Relaxed surfaces of Sb2Li3Na3 (P-3m1)

Miller indices refer to the conventional cell with roughly a = 4.9 Å, c = 18.5 Å. A slab's termination, or an adsorbate's site, needn't be the most stable one. Unless it was free, the lattice is the bulk crystal's, which may come from another functional.

A (0001) slab (6 Li, 6 Na and 4 Sb atoms), relaxed in r2SCAN+rVV10 with the first 8 atoms held:
16
Lattice="4.8824 0 0 -2.4412 4.2283 0 0 0 31.7188" pbc="T T F"
Li 2.441 1.409 11.792
Li 0 0 12.973
Sb 0 2.819 13.129
Na 2.441 1.409 14.72
Na 0 2.819 16.365
Li 0 0 17.938
Sb 2.441 1.409 17.939
Na 0 2.819 19.507
Na 0 2.819 7.471
Sb 2.441 1.409 8.979
Li 0 0 9.166
Li 0 2.819 10.351
Na 2.441 1.409 21.154
Li 0 0 22.716
Sb 0 2.819 22.761
Na 2.441 1.409 24.244

A (0001) slab (6 Li, 6 Na and 4 Sb atoms), relaxed in r2SCAN+rVV10:
16
Lattice="4.8824 0 0 -2.4412 4.2283 0 0 0 31.7043" pbc="T T F"
Na 2.441 1.409 7.478
Li 0 0 9.003
Sb 0 2.819 8.957
Na 2.441 1.409 10.571
Na 0 2.819 12.196
Sb 2.441 1.409 13.795
Li 0 0 13.95
Li 0 2.819 15.124
Li 2.441 1.409 16.581
Li 0 0 17.754
Sb 0 2.819 17.91
Na 2.441 1.409 19.508
Na 0 2.819 21.134
Li 0 0 22.701
Sb 2.441 1.409 22.748
Na 0 2.819 24.226

A (10-10) slab (18 Li, 18 Na and 12 Sb atoms), relaxed in r2SCAN+rVV10:
48
Lattice="4.8824 0 0 0 18.5433 0 0 0 27.5049" pbc="T T F"
Li 0 11.722 7.603
Li 0 1.677 7.762
Na 2.441 5.218 8.676
Na 2.441 8.574 8.673
Na 2.441 14.875 8.717
Sb 2.441 11.726 8.809
Sb 2.441 2.085 8.923
Li 2.441 17.94 9.267
Sb 0 6.91 10.018
Na 0 3.7 10.24
Sb 0 16.494 10.18
Na 0 10.113 10.264
Na 0 13.284 10.299
Li 0 0.758 10.449
Li 2.441 6.903 11.468
Li 2.441 1.985 11.702
Li 2.441 11.684 11.684
Li 2.441 16.475 11.65
Na 0 5.337 12.96
Na 0 8.444 12.985
Sb 0 2.083 13.086
Sb 0 11.663 13.125
Na 0 14.862 13.062
Li 0 17.801 13.05
Na 2.441 3.681 14.443
Sb 2.441 6.88 14.38
Sb 2.441 16.46 14.419
Li 2.441 0.742 14.455
Na 2.441 10.099 14.52
Na 2.441 13.206 14.545
Li 0 6.86 15.821
Li 0 16.558 15.803
Li 0 2.069 15.855
Li 0 11.64 16.037
Li 2.441 17.786 17.056
Na 2.441 5.259 17.206
Na 2.441 8.43 17.241
Sb 2.441 2.049 17.324
Na 2.441 14.843 17.265
Sb 2.441 11.633 17.487
Li 0 0.603 18.238
Sb 0 16.458 18.582
Sb 0 6.817 18.696
Na 0 3.669 18.788
Na 0 9.97 18.832
Na 0 13.325 18.829
Li 2.441 16.866 19.743
Li 2.441 6.822 19.902
